Relaxed surfaces of ScN6Zr6Sn2 (R-3m)

Miller indices refer to the conventional cell with roughly a = 3.2 Å, c = 70.6 Å. A slab's termination, or an adsorbate's site, needn't be the most stable one. Unless it was free, the lattice is the bulk crystal's, which may come from another functional.

A (0001) slab (6 N, 1 Sc, 2 Sn and 6 Zr atoms), relaxed in r2SCAN:
15
Lattice="3.2473 0 0 -1.6237 2.8123 0 0 0 35.5449" pbc="T T F"
Sn 0 0 7.327
Zr 1.624 0.937 9.92
N 0 1.875 11.196
Zr 0 0 12.492
N 1.624 0.937 13.841
Zr 0 1.875 15.176
N 0 0 16.466
Sc 1.624 0.937 17.772
N 0 1.875 19.079
Zr 0 0 20.369
N 1.624 0.937 21.703
Zr 0 1.875 23.053
N 0 0 24.349
Zr 1.624 0.937 25.624
Sn 0 1.875 28.218
